Relaxed structures from a DFT study of Zr on Si's site at the double Shockley stacking fault (6,2) on (0001) in SiC (P63mc); 4H polytype

They can include metastable forms, forms that only their symmetry keeps from distorting, and reference structures, such as a clean host or a free molecule. Many lattices were held, and may come from another functional. Learned potentials proposed many of the starting structures, and made any amorphous part.

A periodic cell with the fault and a point defect at one site (144 C, 143 Si and 1 Zr atoms), relaxed in r2SCAN:
288
Lattice="9.2277 -5.3276 0 0 10.6552 0 -1.538 0.8879 30.1994" pbc="T T T"
Si 4.615 -2.664 0.014
Si 7.691 -2.665 0.015
Si 0 -0.001 0.014
Si 3.076 0 0.014
Si 6.153 -0.001 0.014
Si 1.538 2.664 0.014
Si 4.614 2.664 0.014
Si 7.689 2.663 0.015
Si 0 5.327 0.015
Si 3.076 5.328 0.015
Si 6.152 5.327 0.015
Si 1.538 7.991 0.014
C 4.615 -2.665 1.898
C 7.691 -2.665 1.899
C 0.001 -0.001 1.898
C 3.077 -0.001 1.898
C 6.153 -0.001 1.898
C 1.539 2.663 1.898
C 4.615 2.663 1.898
C 7.691 2.663 1.899
C 0.001 5.327 1.899
C 3.077 5.327 1.899
C 6.153 5.327 1.899
C 1.539 7.99 1.898
Si 7.691 -4.441 2.529
Si 3.077 -1.777 2.529
Si 6.153 -1.777 2.529
Si 1.539 0.887 2.528
Si 4.615 0.887 2.528
Si 7.691 0.887 2.529
Si 0.001 3.551 2.529
Si 3.077 3.551 2.529
Si 6.153 3.551 2.529
Si 1.539 6.215 2.529
Si 4.615 6.215 2.529
Si 0.001 8.879 2.529
C 7.691 -4.441 4.42
C 3.077 -1.777 4.419
C 6.153 -1.777 4.42
C 1.539 0.887 4.419
C 4.615 0.887 4.419
C 7.691 0.887 4.42
C 0.001 3.551 4.42
C 3.077 3.551 4.42
C 6.153 3.551 4.42
C 1.539 6.215 4.42
C 4.615 6.215 4.42
C 0.001 8.878 4.42
Si 4.615 -2.665 5.043
Si 7.691 -2.665 5.042
Si 0.001 -0.001 5.042
Si 3.077 -0.001 5.042
Si 6.153 -0.001 5.042
Si 1.539 2.663 5.042
Si 4.615 2.663 5.042
Si 7.691 2.663 5.042
Si 0.001 5.327 5.043
Si 3.077 5.327 5.043
Si 6.153 5.327 5.043
Si 1.539 7.99 5.043
C 4.614 -2.665 6.927
C 7.69 -2.664 6.927
C 0.001 -0.001 6.926
C 3.077 -0.001 6.926
C 6.152 -0.001 6.927
C 1.539 2.663 6.926
C 4.615 2.663 6.927
C 7.69 2.663 6.927
C 0 5.327 6.927
C 3.076 5.327 6.927
C 6.152 5.327 6.927
C 1.539 7.991 6.927
Si 6.152 -3.552 7.557
Si 1.539 -0.888 7.556
Si 4.614 -0.889 7.557
Si 7.69 -0.888 7.557
Si 0.001 1.775 7.556
Si 3.076 1.775 7.556
Si 6.152 1.775 7.557
Si 1.539 4.439 7.557
Si 4.614 4.439 7.557
Si 7.69 4.439 7.557
Si 0 7.103 7.557
Si 3.077 7.103 7.557
C 6.152 -3.552 9.448
C 1.538 -0.888 9.447
C 4.614 -0.888 9.448
C 7.69 -0.888 9.448
C 0.001 1.775 9.447
C 3.076 1.775 9.446
C 6.152 1.775 9.448
C 1.538 4.439 9.448
C 4.614 4.439 9.448
C 7.69 4.439 9.448
C 0 7.103 9.448
C 3.076 7.103 9.448
Si 4.614 -2.664 10.072
Si 7.691 -2.665 10.07
Si 0.001 0 10.071
Si 3.076 0 10.071
Si 6.152 0 10.072
Si 1.538 2.663 10.071
Si 4.614 2.663 10.07
Si 7.69 2.663 10.072
Si 0 5.327 10.072
Si 3.076 5.327 10.072
Si 6.152 5.327 10.072
Si 1.538 7.992 10.07
C 4.615 -2.664 11.957
C 7.692 -2.665 11.954
C 0.001 0 11.956
C 3.076 0 11.956
C 6.153 -0.001 11.957
C 1.539 2.664 11.956
C 4.613 2.663 11.953
C 7.69 2.663 11.957
C 0.001 5.328 11.958
C 3.076 5.328 11.958
C 6.152 5.327 11.958
C 1.539 7.993 11.954
Si 7.691 -4.44 12.581
Si 3.076 -1.776 12.581
Si 6.156 -1.778 12.579
Si 1.539 0.888 12.583
Si 4.614 0.888 12.581
Si 7.69 0.887 12.585
Si 6.149 3.549 12.58
Si 0.001 3.551 12.582
Si 3.077 3.551 12.581
Si 1.538 6.219 12.58
Si 4.615 6.215 12.585
Si 0.001 8.879 12.581
C 3.078 -1.775 14.467
C 6.161 -1.781 14.462
C 1.539 0.888 14.47
C 4.615 0.886 14.467
C 7.691 0.887 14.473
C 6.145 3.547 14.463
C 0.003 3.552 14.467
C 3.076 3.552 14.467
C 1.539 6.224 14.463
C 4.615 6.215 14.473
C 7.691 6.213 14.467
C 0 8.88 14.467
Si 6.156 -3.554 15.096
Si 1.539 -0.888 15.094
Si 4.625 -0.894 15.081
Si 7.694 -0.89 15.096
Si 0.001 1.776 15.094
Si 3.077 1.776 15.094
Si 6.15 1.773 15.096
Si 4.612 4.438 15.096
Si 7.681 4.433 15.082
Si 1.539 4.451 15.082
Si 0 7.107 15.096
Si 3.077 7.107 15.096
C 1.539 -0.887 16.985
C 4.638 -0.901 16.955
C 7.698 -0.89 16.986
C 0.002 1.775 16.985
C 3.076 1.775 16.985
C 6.148 1.771 16.986
C 4.608 4.438 16.986
C 7.668 4.426 16.955
C 1.539 4.466 16.955
C -0.001 7.11 16.986
C 3.078 7.11 16.986
C 6.158 7.098 16.986
Si 4.624 -2.668 17.611
Si 7.693 -2.666 17.615
Si 3.109 -0.018 17.581
Si 6.16 -0.006 17.611
Si 1.539 2.7 17.581
Si 4.612 2.662 17.615
Si 7.682 2.66 17.611
Si 0.002 5.337 17.611
Si 3.075 5.337 17.611
Si 6.145 5.322 17.611
Si 1.539 7.995 17.615
Si -0.031 10.637 17.581
C 3.253 -0.102 19.429
C 1.538 2.868 19.429
C -0.176 10.554 19.429
C 7.696 -2.667 19.506
C 6.185 -0.01 19.504
C 7.665 2.641 19.504
C 4.608 2.66 19.506
C 6.119 5.318 19.504
C -0.008 5.361 19.504
C 3.083 5.361 19.504
C 1.538 7.999 19.506
C 4.639 7.968 19.504
Si 6.159 -1.78 20.134
Zr 1.538 0.888 20.141
Si 4.659 0.877 20.127
Si 7.69 0.888 20.134
Si 6.145 3.548 20.134
Si -0.013 3.596 20.127
Si 3.088 3.596 20.127
Si 1.538 6.224 20.134
Si 4.614 6.216 20.134
Si 7.645 6.204 20.127
Si -0.032 8.847 20.127
Si 3.108 8.847 20.127
C 7.69 -4.44 22.024
C 3.076 -1.775 22.024
C 6.152 -1.776 22.025
C 4.613 0.888 22.024
C 7.689 0.888 22.024
C 0 3.552 22.024
C 3.074 3.552 22.024
C 6.151 3.552 22.025
C 1.537 6.217 22.025
C 4.613 6.216 22.024
C 0 8.881 22.024
C 1.537 0.888 22.253
Si 4.614 -0.888 22.661
Si 7.688 -0.886 22.659
Si -0.017 1.786 22.705
Si 3.092 1.786 22.705
Si 6.153 1.776 22.659
Si 1.537 4.441 22.661
Si 4.614 4.442 22.659
Si 7.689 4.44 22.661
Si -0.002 7.102 22.659
Si 3.076 7.102 22.659
Si 6.149 7.104 22.659
Si 1.538 9.749 22.705
C 6.149 -3.551 24.553
C 4.611 -0.886 24.556
C 7.688 -0.886 24.553
C -0.019 1.786 24.588
C 3.094 1.787 24.588
C 6.154 1.777 24.553
C 1.537 4.437 24.556
C 4.615 4.442 24.553
C 7.691 4.441 24.556
C -0.001 7.102 24.553
C 3.076 7.102 24.553
C 1.538 9.747 24.588
Si 6.151 -1.775 25.179
Si 1.538 0.888 25.179
Si 4.621 0.889 25.192
Si 7.69 0.888 25.178
Si -0.005 3.558 25.192
Si 3.08 3.558 25.192
Si 6.152 3.553 25.179
Si 1.538 6.215 25.179
Si 4.613 6.216 25.179
Si 7.682 6.216 25.192
Si -0.003 8.873 25.192
Si 3.079 8.873 25.192
C 3.079 -1.779 27.073
C 6.153 -1.777 27.066
C 1.538 0.888 27.068
C 4.618 0.886 27.073
C 7.69 0.888 27.066
C 0 3.556 27.074
C 3.076 3.556 27.074
C 6.151 3.551 27.066
C 1.538 6.217 27.065
C 4.614 6.215 27.066
C 7.686 6.213 27.073
C -0.004 8.877 27.073
Si 4.616 -2.665 27.701
Si 7.689 -2.664 27.7
Si -0.001 -0.001 27.699
Si 3.077 -0.001 27.699
Si 6.154 -0.002 27.701
Si 1.538 2.664 27.699
Si 4.614 2.664 27.7
Si 7.687 2.662 27.701
Si 0 5.33 27.701
Si 3.076 5.33 27.7
Si 6.15 5.326 27.7
Si 1.538 7.991 27.7
C 4.616 -2.665 29.591
C 7.69 -2.664 29.591
C 0 0 29.59
C 3.076 0 29.59
C 6.153 -0.001 29.591
C 1.538 2.664 29.59
C 4.614 2.664 29.59
C 7.688 2.663 29.591
C 0.001 5.329 29.591
C 3.076 5.329 29.591
C 6.151 5.326 29.591
C 1.538 7.991 29.591

A periodic cell with the fault and a point defect at one site (144 C, 143 Si and 1 Zr atoms), relaxed in r2SCAN:
288
Lattice="9.2277 -5.3276 0 0 10.6552 0 -1.538 0.8879 30.1994" pbc="T T T"
Si 4.625 -2.668 -0.002
Si 7.694 -2.666 0.002
Si 6.162 -0.006 -0.002
Si 4.612 2.662 0.003
Si 7.681 2.659 -0.002
Si 0.002 5.338 -0.002
Si 3.076 5.338 -0.002
Si 6.144 5.321 -0.002
Si 1.539 7.995 0.002
C 3.257 -0.104 1.816
C 1.539 2.872 1.816
C 9.049 5.224 1.817
C 7.699 -2.669 1.893
C 6.188 -0.011 1.889
C 7.664 2.64 1.888
C 4.607 2.659 1.894
C 6.118 5.317 1.888
C -0.007 5.363 1.888
C 3.085 5.363 1.888
C 1.539 8.001 1.893
C 4.642 7.967 1.888
Si 6.162 -1.781 2.524
Zr 1.539 0.888 2.524
Si 4.66 0.871 2.517
Si 7.691 0.888 2.525
Si 6.144 3.547 2.524
Si -0.007 3.6 2.518
Si 3.085 3.6 2.517
Si 1.539 6.226 2.524
Si 4.615 6.216 2.525
Si 7.645 6.198 2.518
Si -0.036 8.848 2.518
Si 3.114 8.848 2.518
C 3.081 -1.775 4.421
C 6.155 -1.777 4.42
C 4.616 0.884 4.421
C 7.691 0.888 4.422
C 0.004 3.555 4.421
C 3.074 3.555 4.421
C 6.151 3.551 4.42
C 1.539 6.218 4.419
C 4.615 6.216 4.422
C 7.69 6.211 4.421
C -0.003 8.88 4.421
C 1.539 0.888 4.629
Si 4.619 -2.665 5.05
Si 7.692 -2.664 5.044
Si 6.156 -0.002 5.05
Si 4.613 2.663 5.044
Si 7.687 2.663 5.05
Si 0.002 5.332 5.05
Si 3.076 5.332 5.05
Si 6.15 5.325 5.05
Si 1.539 7.993 5.044
Si 3.094 -0.01 5.094
Si 1.539 2.684 5.094
Si -0.017 10.645 5.094
C 4.617 -2.664 6.937
C 7.692 -2.664 6.934
C 6.154 -0.002 6.938
C 4.612 2.663 6.934
C 7.686 2.664 6.938
C 0.001 5.332 6.937
C 3.075 5.331 6.937
C 6.15 5.325 6.938
C 1.538 7.994 6.934
C 3.092 -0.009 6.97
C 1.538 2.683 6.97
C -0.016 10.647 6.97
Si 6.153 -3.554 7.568
Si 4.624 -0.893 7.584
Si 7.693 -0.887 7.568
Si -0.002 1.777 7.579
Si 3.077 1.777 7.579
Si 6.15 1.774 7.568
Si 4.611 4.44 7.568
Si 7.68 4.435 7.584
Si 1.538 4.452 7.584
Si -0.001 7.107 7.568
Si 3.077 7.107 7.568
Si 1.538 9.766 7.579
C 6.152 -3.552 9.461
C 1.537 -0.888 9.468
C 4.619 -0.89 9.471
C 7.691 -0.887 9.461
C -0.001 1.777 9.468
C 3.076 1.777 9.468
C 6.15 1.775 9.461
C 1.537 4.447 9.471
C 4.611 4.44 9.461
C 7.683 4.437 9.471
C -0.001 7.106 9.461
C 3.076 7.106 9.461
Si 4.615 -2.665 10.089
Si 7.689 -2.663 10.088
Si 3.078 0 10.089
Si 6.154 0 10.089
Si 1.537 2.667 10.089
Si 4.614 2.665 10.088
Si 7.687 2.663 10.089
Si -0.001 5.331 10.089
Si 3.076 5.331 10.089
Si 6.149 5.328 10.089
Si 1.538 7.992 10.088
Si -0.002 10.655 10.089
C 4.614 -2.665 11.974
C 7.689 -2.663 11.973
C -0.001 0 11.974
C 3.076 0 11.974
C 6.153 0.001 11.974
C 1.538 2.665 11.974
C 4.614 2.665 11.973
C 7.689 2.663 11.974
C -0.001 5.329 11.974
C 3.077 5.329 11.974
C 6.15 5.329 11.974
C 1.538 7.991 11.973
Si 7.689 -4.439 12.599
Si 3.076 -1.776 12.599
Si 6.151 -1.775 12.6
Si 1.538 0.889 12.599
Si 4.614 0.889 12.599
Si 7.689 0.889 12.601
Si -0.001 3.553 12.599
Si 3.076 3.553 12.599
Si 6.152 3.553 12.6
Si 1.538 6.216 12.6
Si 4.614 6.216 12.601
Si 0 8.88 12.599
C 7.689 -4.439 14.485
C 3.076 -1.776 14.485
C 6.151 -1.775 14.485
C 1.538 0.889 14.485
C 4.614 0.889 14.485
C 7.69 0.888 14.486
C 0 3.553 14.485
C 3.076 3.552 14.485
C 6.152 3.552 14.485
C 1.538 6.216 14.485
C 4.614 6.216 14.486
C 0 8.88 14.485
Si 6.151 -3.551 15.111
Si 1.538 -0.887 15.11
Si 4.613 -0.887 15.11
Si 7.689 -0.887 15.111
Si 0 1.777 15.11
Si 3.076 1.776 15.11
Si 6.152 1.777 15.111
Si 1.538 4.44 15.11
Si 4.614 4.44 15.111
Si 7.69 4.44 15.11
Si 0 7.104 15.111
Si 3.076 7.104 15.111
C 6.152 -3.551 16.996
C 1.538 -0.887 16.995
C 4.614 -0.887 16.996
C 7.69 -0.888 16.996
C 0 1.777 16.995
C 3.076 1.776 16.995
C 6.152 1.776 16.996
C 1.538 4.44 16.996
C 4.614 4.44 16.996
C 7.69 4.44 16.996
C 0 7.104 16.996
C 3.076 7.104 16.996
Si 4.614 -2.663 17.621
Si 7.69 -2.663 17.621
Si 0 0.001 17.621
Si 3.076 0.001 17.621
Si 6.151 0 17.621
Si 1.538 2.664 17.621
Si 4.614 2.664 17.621
Si 7.69 2.665 17.621
Si 0 5.328 17.621
Si 3.076 5.328 17.621
Si 6.152 5.328 17.621
Si 1.538 7.992 17.621
C 4.613 -2.663 19.506
C 7.689 -2.663 19.506
C 0 0.001 19.506
C 3.075 0.001 19.506
C 6.151 0.001 19.506
C 1.537 2.665 19.506
C 4.614 2.665 19.506
C 7.69 2.665 19.507
C 0 5.328 19.506
C 3.076 5.328 19.506
C 6.152 5.329 19.506
C 1.537 7.992 19.506
Si 7.689 -4.439 20.131
Si 3.075 -1.775 20.131
Si 6.151 -1.775 20.131
Si 1.537 0.889 20.131
Si 4.613 0.889 20.131
Si 7.689 0.889 20.131
Si -0.001 3.552 20.131
Si 3.075 3.552 20.131
Si 6.151 3.553 20.131
Si 1.537 6.216 20.131
Si 4.614 6.216 20.131
Si 0 8.88 20.131
C 7.689 -4.439 22.016
C 3.075 -1.775 22.015
C 6.151 -1.775 22.016
C 1.537 0.889 22.016
C 4.613 0.889 22.015
C 7.689 0.889 22.016
C -0.001 3.553 22.016
C 3.075 3.552 22.016
C 6.151 3.553 22.015
C 1.537 6.216 22.015
C 4.613 6.216 22.015
C -0.001 8.88 22.016
Si 6.151 -3.551 22.646
Si 1.537 -0.887 22.646
Si 4.613 -0.887 22.646
Si 7.689 -0.887 22.646
Si -0.001 1.777 22.647
Si 3.075 1.777 22.646
Si 6.151 1.777 22.644
Si 1.537 4.44 22.646
Si 4.613 4.44 22.646
Si 7.689 4.441 22.646
Si -0.001 7.105 22.646
Si 3.075 7.104 22.644
C 6.151 -3.551 24.538
C 1.538 -0.887 24.538
C 4.614 -0.888 24.536
C 7.689 -0.887 24.538
C 0 1.777 24.539
C 3.076 1.776 24.538
C 6.152 1.776 24.532
C 1.538 4.44 24.538
C 4.613 4.44 24.536
C 7.689 4.44 24.538
C 0 7.105 24.536
C 3.076 7.104 24.532
Si 7.689 -4.439 25.162
Si 6.152 -1.775 25.162
Si 1.538 0.888 25.162
Si 4.616 0.889 25.158
Si 7.688 0.89 25.158
Si 6.151 3.55 25.158
Si 0 3.553 25.162
Si 3.076 3.552 25.162
Si 1.539 6.218 25.158
Si 4.611 6.216 25.158
Si 0 8.88 25.162
Si 3.077 8.878 25.158
C 6.153 -1.776 27.047
C 1.541 0.887 27.048
C 4.62 0.888 27.041
C 7.688 0.892 27.041
C 6.15 3.547 27.041
C 0.001 3.555 27.048
C 3.076 3.551 27.048
C 1.541 6.22 27.041
C 4.609 6.216 27.041
C 7.688 6.214 27.048
C 0.001 8.88 27.048
C 3.079 8.875 27.041
Si 7.69 -2.663 27.679
Si 0.001 0 27.679
Si 3.087 -0.006 27.665
Si 6.156 0 27.678
Si 1.539 2.664 27.679
Si 4.613 2.661 27.678
Si 7.689 2.667 27.678
Si 0.001 5.34 27.665
Si 3.074 5.328 27.678
Si 6.142 5.322 27.665
Si 1.54 7.994 27.678
Si 4.616 7.989 27.678
C 3.101 -0.014 29.543
C 6.129 5.314 29.544
C 0.001 5.355 29.544
C 7.693 -2.665 29.574
C 0.001 0.002 29.574
C 6.161 -0.002 29.573
C 1.537 2.663 29.574
C 4.61 2.658 29.573
C 7.688 2.671 29.573
C 3.069 5.326 29.573
C 1.542 7.999 29.573
C 4.62 7.985 29.572
Si 1.572 0.869 30.168
Si 0.001 3.59 30.168
Si 7.658 6.196 30.168

A periodic cell with the fault and a point defect at one site (144 C, 143 Si and 1 Zr atoms), relaxed in r2SCAN:
288
Lattice="9.2277 -5.3276 0 0 10.6552 0 -1.538 0.8879 30.1994" pbc="T T T"
Si 4.622 -2.668 0.005
Si 7.676 -2.614 0.001
Si 3.128 -0.012 0.001
Si 6.153 0 0.012
Si 7.655 2.625 0.001
Si 1.554 2.714 0.001
Si 4.608 2.66 0.005
Si 0.001 5.336 0.005
Si 3.077 5.328 0.012
Si 6.102 5.316 0.001
Si 1.575 7.953 0.001
C 4.617 -2.665 1.895
C 7.69 -2.662 1.895
C 3.079 -0.001 1.895
C 6.153 0 1.9
C 1.54 2.665 1.895
C 4.614 2.662 1.895
C 7.69 2.662 1.895
C 0.002 5.329 1.895
C 3.077 5.327 1.9
C 6.151 5.327 1.895
C 1.541 7.989 1.895
C 0.002 -0.001 2.072
Si 3.078 -1.777 2.53
Si 6.152 -1.775 2.533
Si 4.617 0.887 2.532
Si 7.69 0.886 2.532
Si 0.002 3.552 2.53
Si 3.079 3.553 2.532
Si 6.152 3.551 2.53
Si 1.54 6.214 2.532
Si 4.613 6.215 2.532
Si 7.681 -4.434 2.561
Si 1.55 0.894 2.561
Si 0.001 8.867 2.561
C 7.676 -4.431 4.448
C 3.076 -1.776 4.425
C 6.152 -1.775 4.425
C 1.554 0.896 4.448
C 4.617 0.888 4.425
C 7.691 0.886 4.425
C 0.001 3.55 4.425
C 3.079 3.553 4.425
C 6.155 3.552 4.425
C 1.54 6.213 4.425
C 4.613 6.216 4.425
C 0.002 8.862 4.448
Si 4.614 -2.664 5.05
Si 0.001 0 5.046
Si 6.153 0 5.05
Si 4.616 2.664 5.05
Si 0.001 5.326 5.05
Si 3.077 5.327 5.05
Si 7.688 -2.66 5.058
Si 3.083 0 5.058
Si 1.543 2.667 5.058
Si 7.689 2.659 5.058
Si 6.148 5.328 5.058
Si 1.541 7.986 5.058
C 4.615 -2.664 6.936
C 7.69 -2.66 6.941
C 0.001 0 6.935
C 3.08 -0.001 6.941
C 6.152 0 6.936
C 1.539 2.668 6.941
C 4.614 2.664 6.936
C 7.688 2.662 6.941
C 0.001 5.328 6.936
C 3.076 5.328 6.936
C 6.149 5.326 6.941
C 1.541 7.99 6.941
Si 6.152 -3.552 7.569
Si 1.539 -0.888 7.568
Si 4.616 -0.889 7.57
Si 7.691 -0.886 7.57
Si 0.001 1.776 7.568
Si 3.077 1.776 7.569
Si 6.151 1.775 7.57
Si 1.538 4.442 7.57
Si 4.613 4.439 7.57
Si 7.69 4.44 7.568
Si 0.001 7.104 7.569
Si 3.078 7.103 7.57
C 6.152 -3.551 9.46
C 1.538 -0.888 9.459
C 4.615 -0.888 9.461
C 7.69 -0.886 9.461
C 0 1.777 9.46
C 3.076 1.776 9.46
C 6.151 1.776 9.461
C 1.538 4.441 9.461
C 4.613 4.44 9.461
C 7.69 4.44 9.459
C 0 7.104 9.46
C 3.077 7.104 9.461
Si 4.615 -2.664 10.085
Si 7.69 -2.663 10.084
Si 0 0 10.083
Si 3.076 0 10.084
Si 6.152 0 10.085
Si 1.538 2.664 10.084
Si 4.614 2.664 10.085
Si 7.69 2.664 10.084
Si 0 5.329 10.085
Si 3.076 5.328 10.085
Si 6.152 5.328 10.084
Si 1.538 7.992 10.084
C 4.614 -2.663 11.97
C 7.69 -2.663 11.97
C 0.001 0.001 11.969
C 3.077 0 11.97
C 6.152 0 11.97
C 1.539 2.665 11.97
C 4.614 2.664 11.97
C 7.69 2.664 11.97
C 0.001 5.328 11.97
C 3.076 5.328 11.97
C 6.152 5.328 11.97
C 1.539 7.992 11.97
Si 7.69 -4.439 12.595
Si 3.076 -1.775 12.596
Si 6.152 -1.775 12.596
Si 1.538 0.888 12.595
Si 4.614 0.888 12.596
Si 7.69 0.888 12.596
Si 0.001 3.552 12.596
Si 3.077 3.552 12.596
Si 6.152 3.552 12.596
Si 1.538 6.216 12.596
Si 4.614 6.216 12.596
Si 0 8.88 12.595
C 7.69 -4.439 14.481
C 3.076 -1.775 14.482
C 6.152 -1.775 14.482
C 1.539 0.889 14.481
C 4.614 0.889 14.482
C 7.69 0.888 14.482
C 0.001 3.552 14.482
C 3.077 3.552 14.482
C 6.152 3.552 14.482
C 1.538 6.216 14.482
C 4.614 6.216 14.482
C 0.001 8.88 14.481
Si 6.152 -3.551 15.107
Si 1.538 -0.887 15.107
Si 4.614 -0.887 15.107
Si 7.69 -0.888 15.107
Si 0 1.776 15.107
Si 3.076 1.777 15.107
Si 6.152 1.776 15.107
Si 1.539 4.44 15.107
Si 4.615 4.441 15.107
Si 7.69 4.44 15.107
Si 0 7.104 15.107
Si 3.076 7.104 15.107
C 6.152 -3.551 16.993
C 1.538 -0.887 16.993
C 4.614 -0.887 16.994
C 7.69 -0.888 16.993
C 0 1.777 16.993
C 3.077 1.777 16.993
C 6.152 1.776 16.993
C 1.539 4.441 16.993
C 4.614 4.441 16.993
C 7.69 4.44 16.993
C 0 7.104 16.993
C 3.076 7.105 16.994
Si 4.614 -2.663 17.618
Si 7.69 -2.663 17.619
Si 0 0.001 17.619
Si 3.075 0.001 17.618
Si 6.152 0 17.619
Si 1.538 2.665 17.618
Si 4.615 2.665 17.618
Si 7.69 2.665 17.618
Si 0 5.328 17.618
Si 3.076 5.329 17.619
Si 6.152 5.329 17.619
Si 1.537 7.993 17.618
C 4.613 -2.662 19.505
C 7.689 -2.663 19.505
C -0.001 0.002 19.505
C 3.075 0.002 19.504
C 6.151 0 19.504
C 1.538 2.665 19.504
C 4.614 2.665 19.504
C 7.689 2.665 19.504
C 0 5.328 19.504
C 3.076 5.33 19.504
C 6.152 5.329 19.505
C 1.537 7.993 19.504
Si 7.689 -4.438 20.131
Si 3.074 -1.774 20.128
Si 6.151 -1.775 20.13
Si 1.537 0.89 20.13
Si 4.613 0.889 20.128
Si 7.689 0.889 20.128
Si 0 3.552 20.13
Si 3.076 3.553 20.128
Si 6.152 3.553 20.13
Si 1.537 6.217 20.128
Si 4.614 6.218 20.13
Si -0.002 8.881 20.13
C 7.689 -4.438 22.017
C 3.074 -1.774 22.012
C 6.15 -1.775 22.017
C 1.536 0.89 22.016
C 4.613 0.89 22.012
C 7.688 0.888 22.012
C -0.001 3.552 22.016
C 3.076 3.554 22.012
C 6.152 3.554 22.017
C 1.537 6.217 22.012
C 4.613 6.218 22.017
C -0.002 8.881 22.017
Si 1.537 -0.886 22.645
Si 4.61 -0.886 22.642
Si 7.689 -0.886 22.645
Si -0.003 1.776 22.65
Si 3.076 1.779 22.642
Si 6.151 1.776 22.642
Si 1.539 4.442 22.642
Si 4.613 4.441 22.645
Si -0.002 7.103 22.642
Si 3.073 7.107 22.642
Si 6.153 -3.551 22.65
Si 7.689 4.444 22.65
C 6.153 -3.551 24.547
C 1.537 -0.887 24.535
C 4.609 -0.885 24.532
C 7.689 -0.887 24.535
C -0.002 1.776 24.546
C 3.079 1.78 24.531
C 6.152 1.773 24.532
C 1.541 4.442 24.531
C 4.613 4.441 24.535
C 7.689 4.443 24.546
C -0.002 7.1 24.531
C 3.072 7.108 24.532
Si 7.689 -4.439 25.186
Si 3.074 -1.774 25.161
Si 6.146 -1.77 25.155
Si 1.545 0.891 25.155
Si 4.614 0.889 25.158
Si 7.689 0.887 25.161
Si 6.15 3.545 25.155
Si 0.005 3.558 25.155
Si 3.077 3.554 25.161
Si 1.538 6.216 25.158
Si 4.606 6.219 25.155
Si 0.001 8.873 25.155
C 3.075 -1.775 27.05
C 6.14 -1.764 27.033
C 1.554 0.893 27.033
C 4.614 0.888 27.043
C 7.69 0.887 27.05
C 6.149 3.535 27.033
C 0.013 3.564 27.033
C 3.077 3.553 27.05
C 1.538 6.216 27.043
C 4.598 6.221 27.033
C 0.004 8.863 27.033
C 7.69 -4.439 27.107
Si 4.614 -2.663 27.677
Si 7.69 -2.607 27.659
Si 0.049 -0.028 27.659
Si 3.085 0 27.683
Si 6.148 0.009 27.683
Si 1.539 2.664 27.677
Si 4.609 2.657 27.683
Si 7.69 2.664 27.677
Si 0.004 5.336 27.683
Si 3.067 5.327 27.683
Si 6.103 5.3 27.659
Si 1.544 7.984 27.683
C 7.691 -2.43 29.5
C 0.203 -0.117 29.5
C 5.95 5.211 29.5
C 4.622 -2.668 29.574
C 3.115 -0.009 29.578
C 6.141 0.038 29.579
C 4.588 2.635 29.579
C 1.531 2.659 29.575
C 7.691 2.672 29.575
C 3.039 5.319 29.579
C 0.012 5.365 29.579
C 1.566 7.963 29.579
Zr 7.69 -4.44 30.136
